Relaxed structures: Pbcn MgNb2O6(010) on P2/c ZnWO4(010)

1 cell of MgNb2O6(010) on 3 of ZnWO4(010), with [001] along [001]; the film is strained by −1.1% and −2.3% in the plane and +1.8% along its normal. The learned potential PET-MAD placed the film on the substrate, for up to three pairs of terminations. DFT then relaxed up to 6 Å on each side of the interface, with the rest of the substrate held and the rest of the film rigid, and the same atoms of each slab alone.

The interface (14 Mg, 28 Nb, 180 O, 24 W and 24 Zn atoms), relaxed in r2SCAN+rVV10:
270
Lattice="0.0412 4.9081 0 -13.983 0 0 0 0 56" pbc="T T F"
O -10.501 2.785 7.1
O -5.84 2.785 7.1
O -1.179 2.785 7.1
O -12.753 4.588 7.1
O -8.092 4.588 7.1
O -3.431 4.588 7.1
Zn -9.318 1.235 7.635
Zn -4.657 1.235 7.635
Zn 0.004 1.235 7.635
W -11.628 3.686 8.145
W -6.967 3.686 8.145
W -2.306 3.686 8.145
O -10.622 0.275 8.672
O -5.961 0.275 8.672
O -1.3 0.275 8.672
O -12.67 2.187 8.672
O -8.009 2.187 8.672
O -3.348 2.187 8.672
O -12.632 4.616 9.849
O -7.971 4.616 9.849
O -3.31 4.616 9.849
O -10.617 2.75 9.851
O -5.956 2.75 9.851
O -1.295 2.75 9.851
W -11.643 1.228 10.321
W -6.982 1.228 10.321
W -2.321 1.228 10.321
Zn -9.292 3.682 11.066
Zn -4.631 3.682 11.066
Zn 0.03 3.682 11.066
O -10.453 0.475 11.419
O -5.792 0.475 11.419
O -1.131 0.475 11.419
O -12.837 1.979 11.418
O -8.176 1.979 11.418
O -3.515 1.979 11.418
O -10.431 2.93 12.795
O -5.77 2.93 12.795
O -1.109 2.93 12.795
O -12.812 4.432 12.795
O -8.151 4.432 12.795
O -3.49 4.432 12.795
Zn -9.312 1.227 13.114
Zn -4.651 1.227 13.114
Zn 0.01 1.227 13.114
W -11.622 3.681 13.906
W -6.961 3.681 13.906
W -2.3 3.681 13.906
O -10.636 0.316 14.346
O -5.975 0.316 14.346
O -1.314 0.316 14.346
O -12.649 2.138 14.346
O -7.988 2.138 14.346
O -3.327 2.138 14.346
O -10.615 2.77 15.545
O -5.954 2.77 15.545
O -1.293 2.77 15.545
O -12.628 4.592 15.545
O -7.967 4.592 15.545
O -3.306 4.592 15.545
W -11.642 1.227 15.985
W -6.981 1.227 15.985
W -2.32 1.227 15.985
Zn -9.291 3.681 16.777
Zn -4.63 3.681 16.777
Zn 0.031 3.681 16.777
O -10.452 0.476 17.096
O -5.791 0.476 17.096
O -1.13 0.476 17.096
O -12.833 1.978 17.096
O -8.171 1.978 17.096
O -3.511 1.978 17.096
O -10.431 2.93 18.483
O -5.77 2.93 18.483
O -1.109 2.93 18.483
O -12.812 4.432 18.483
O -8.151 4.432 18.483
O -3.49 4.432 18.483
Zn -9.312 1.227 18.802
Zn -4.651 1.227 18.802
Zn 0.01 1.227 18.802
W -11.622 3.681 19.594
W -6.961 3.681 19.594
W -2.3 3.681 19.594
O -10.636 0.316 20.034
O -5.975 0.316 20.034
O -1.314 0.316 20.034
O -12.649 2.138 20.034
O -7.988 2.138 20.034
O -3.327 2.138 20.034
O -10.615 2.77 21.234
O -5.954 2.77 21.234
O -1.293 2.77 21.234
O -12.628 4.592 21.234
O -7.967 4.592 21.234
O -3.306 4.592 21.234
W -11.642 1.227 21.674
W -6.981 1.227 21.674
W -2.32 1.227 21.674
Zn -9.291 3.681 22.466
Zn -4.63 3.681 22.466
Zn 0.031 3.681 22.466
O -10.452 0.476 22.785
O -5.791 0.476 22.785
O -1.13 0.476 22.785
O -12.833 1.978 22.785
O -8.171 1.978 22.785
O -3.511 1.978 22.785
O -10.432 2.929 24.173
O -5.771 2.929 24.175
O -1.102 2.934 24.171
O -12.804 4.434 24.172
O -8.15 4.428 24.171
O -3.482 4.433 24.174
Zn -9.303 1.224 24.491
Zn -4.647 1.228 24.495
Zn 0.009 1.232 24.491
W -11.62 3.681 25.278
W -6.967 3.672 25.282
W -2.288 3.689 25.282
O -10.625 0.314 25.726
O -5.969 0.309 25.716
O -1.3 0.318 25.714
O -12.648 2.14 25.727
O -7.989 2.135 25.716
O -3.32 2.144 25.717
O -10.611 2.757 26.914
O -5.94 2.756 26.914
O -1.286 2.779 26.925
O -12.615 4.601 26.915
O -7.957 4.58 26.927
O -3.303 4.603 26.915
W -11.63 1.225 27.349
W -6.949 1.211 27.353
W -2.328 1.24 27.353
Zn -13.943 3.689 28.208
Zn -9.278 3.668 28.208
Zn -4.619 3.678 28.194
O -10.437 0.479 28.481
O -5.78 0.476 28.475
O -1.135 0.497 28.471
O -12.826 1.97 28.479
O -8.145 1.951 28.471
O -3.5 1.973 28.475
O -10.311 2.807 29.793
O -5.735 2.903 29.827
O -3.5 4.455 29.828
O -12.906 4.551 29.792
O -1.054 2.804 29.872
O -8.18 4.554 29.873
Mg -4.637 1.226 30.146
Nb -13.861 1.167 30.295
Nb -9.395 1.283 30.295
Nb -2.371 3.643 30.986
Nb -6.863 3.717 30.987
Mg -11.608 3.679 31.095
O -1.213 0.345 31.394
O -10.526 0.432 31.402
O -12.73 2.017 31.402
O -8.061 2.106 31.395
O -5.96 0.394 31.458
O -3.314 2.056 31.458
O -5.937 2.841 32.664
O -10.501 2.891 32.727
O -12.712 4.467 32.727
O -3.295 4.518 32.664
O -1.197 2.808 32.765
O -8.034 4.551 32.767
Mg -11.627 1.225 33.011
Nb -6.848 1.244 33.142
Nb -2.424 1.206 33.141
Nb -13.835 3.67 33.884
Nb -9.38 3.688 33.885
Mg -4.615 3.679 34.001
O -5.745 0.441 34.308
O -1.083 0.367 34.265
O -3.526 2.01 34.308
O -8.188 2.083 34.267
O -10.32 0.39 34.36
O -12.934 2.061 34.359
O -10.302 2.84 35.56
O -5.731 2.894 35.609
O -12.912 4.52 35.559
O -3.501 4.464 35.61
O -1.058 2.835 35.656
O -8.172 4.524 35.658
Mg -4.636 1.226 35.913
Nb -13.846 1.222 36.031
Nb -9.409 1.227 36.032
Nb -6.84 3.675 36.788
Nb -2.389 3.682 36.785
Mg -11.607 3.68 36.905
O -1.21 0.37 37.148
O -10.534 0.442 37.196
O -5.956 0.369 37.248
O -12.723 2.011 37.195
O -8.062 2.076 37.151
O -3.317 2.08 37.251
O -5.936 2.825 38.456
O -10.512 2.895 38.509
O -12.704 4.465 38.507
O -3.295 4.534 38.455
O -1.187 2.823 38.551
O -8.043 4.532 38.552
Mg -11.629 1.226 38.8
Nb -6.861 1.221 38.915
Nb -2.411 1.229 38.916
Nb -13.827 3.676 39.672
Nb -9.387 3.682 39.673
Mg -4.615 3.68 39.792
O -1.079 0.38 40.045
O -8.194 2.07 40.045
O -10.323 0.385 40.146
O -5.753 0.441 40.095
O -3.518 2.009 40.097
O -12.931 2.067 40.145
O -10.302 2.84 41.344
O -12.912 4.52 41.343
O -1.058 2.835 41.44
O -5.731 2.894 41.393
O -8.172 4.524 41.442
O -3.501 4.464 41.394
Mg -4.636 1.226 41.697
Nb -13.846 1.222 41.815
Nb -9.409 1.227 41.816
Nb -6.84 3.675 42.572
Nb -2.389 3.682 42.569
Mg -11.607 3.68 42.689
O -1.21 0.37 42.932
O -8.062 2.076 42.935
O -10.534 0.442 42.98
O -5.956 0.369 43.033
O -12.723 2.011 42.979
O -3.317 2.08 43.035
O -5.927 2.816 44.226
O -3.301 4.542 44.227
O -1.176 2.804 44.308
O -10.518 2.891 44.275
O -12.697 4.467 44.276
O -8.052 4.552 44.31
Mg -11.629 1.226 44.596
Nb -6.858 1.232 44.718
Nb -2.413 1.218 44.718
Nb -13.811 3.637 45.414
Nb -9.404 3.722 45.413
Mg -4.615 3.678 45.554
O -1.091 0.311 45.842
O -8.18 2.142 45.843
O -10.339 0.393 45.947
O -5.791 0.393 45.892
O -12.916 2.059 45.948
O -3.477 2.057 45.896
O -1.071 2.72 47.103
O -10.3 2.837 47.114
O -5.693 2.769 47.106
O -12.915 4.523 47.116
O -8.161 4.642 47.102
O -3.54 4.587 47.108
Nb -13.881 1.182 47.657
Mg -4.638 1.224 47.684
Nb -9.378 1.267 47.658
Nb -6.892 3.665 48.103
Nb -2.343 3.688 48.106
Mg -11.609 3.678 48.267
O -1.167 0.177 48.768
O -10.441 0.326 48.751
O -12.822 2.125 48.752
O -8.11 2.274 48.77
O -5.948 0.021 48.907
O -3.33 2.429 48.912

The strained slab of Pbcn MgNb2O6(010) alone (14 Mg, 28 Nb and 84 O atoms), relaxed in r2SCAN+rVV10:
126
Lattice="0.0412 4.9081 0 -13.983 0 0 0 0 33.6" pbc="T T F"
O -10.319 2.468 7.195
O -12.89 4.892 7.194
O -1.093 2.632 7.335
O -5.806 2.79 7.327
O -3.419 4.571 7.326
O -8.133 4.729 7.337
Mg -4.634 1.226 7.82
Nb -13.893 1.235 8.034
Nb -9.356 1.218 8.036
Nb -2.363 3.635 8.427
Mg -11.604 3.68 8.403
Nb -6.862 3.726 8.428
O -1.216 0.249 8.986
O -10.567 0.302 9.005
O -5.951 0.378 8.972
O -12.683 2.149 9.004
O -3.316 2.075 8.971
O -8.05 2.204 8.987
O -5.917 2.849 10.149
O -3.308 4.511 10.149
O -1.175 2.745 10.241
O -10.437 2.828 10.191
O -12.771 4.531 10.19
O -8.05 4.616 10.242
Mg -11.625 1.226 10.537
Nb -2.437 1.181 10.662
Nb -6.829 1.272 10.663
Nb -13.834 3.668 11.36
Nb -9.375 3.691 11.361
Mg -4.613 3.68 11.495
O -1.092 0.349 11.781
O -5.737 0.439 11.816
O -3.529 2.013 11.816
O -8.175 2.103 11.783
O -10.326 0.374 11.866
O -12.923 2.078 11.865
O -10.299 2.84 13.052
O -1.056 2.836 13.148
O -5.729 2.895 13.101
O -12.909 4.52 13.051
O -3.498 4.464 13.102
O -8.169 4.524 13.151
Mg -4.633 1.226 13.405
Nb -13.843 1.223 13.523
Nb -9.406 1.228 13.524
Nb -6.838 3.675 14.28
Nb -2.387 3.683 14.278
Mg -11.604 3.681 14.397
O -1.208 0.37 14.64
O -8.059 2.077 14.643
O -10.531 0.442 14.688
O -5.953 0.37 14.741
O -12.72 2.011 14.687
O -3.314 2.081 14.743
O -5.933 2.825 15.948
O -3.292 4.534 15.947
O -1.185 2.824 16.043
O -10.51 2.896 16.002
O -12.701 4.466 16
O -8.04 4.532 16.044
Mg -11.626 1.227 16.292
Nb -6.858 1.221 16.408
Nb -2.409 1.229 16.408
Nb -13.824 3.677 17.164
Nb -9.384 3.682 17.165
Mg -4.612 3.68 17.285
O -1.076 0.381 17.537
O -8.191 2.07 17.537
O -10.321 0.386 17.638
O -5.75 0.442 17.587
O -3.516 2.009 17.59
O -12.929 2.067 17.637
O -10.299 2.84 18.836
O -12.909 4.52 18.835
O -1.056 2.836 18.932
O -5.729 2.895 18.885
O -8.169 4.524 18.935
O -3.498 4.464 18.886
Mg -4.633 1.226 19.189
Nb -13.843 1.223 19.307
Nb -9.406 1.228 19.308
Nb -6.838 3.675 20.064
Nb -2.387 3.683 20.062
Mg -11.604 3.681 20.181
O -1.208 0.37 20.425
O -8.059 2.077 20.427
O -10.531 0.442 20.472
O -5.953 0.37 20.525
O -12.72 2.011 20.471
O -3.314 2.081 20.527
O -5.924 2.817 21.718
O -3.298 4.543 21.719
O -1.173 2.804 21.8
O -10.515 2.892 21.767
O -12.695 4.468 21.768
O -8.049 4.553 21.802
Mg -11.627 1.226 22.088
Nb -6.855 1.232 22.211
Nb -2.411 1.219 22.21
Nb -13.809 3.638 22.906
Nb -9.402 3.723 22.905
Mg -4.612 3.678 23.046
O -1.088 0.312 23.335
O -8.177 2.142 23.335
O -10.337 0.393 23.44
O -5.788 0.393 23.384
O -12.914 2.06 23.44
O -3.475 2.057 23.388
O -1.068 2.72 24.595
O -10.297 2.837 24.606
O -5.69 2.77 24.598
O -12.913 4.524 24.608
O -8.158 4.642 24.595
O -3.537 4.588 24.601
Nb -13.879 1.182 25.149
Nb -9.375 1.268 25.15
Mg -4.635 1.224 25.176
Nb -6.889 3.666 25.595
Nb -2.34 3.689 25.598
Mg -11.606 3.679 25.759
O -10.438 0.326 26.243
O -12.819 2.126 26.244
O -1.164 0.177 26.26
O -8.107 2.275 26.263
O -5.946 0.022 26.399
O -3.327 2.429 26.405
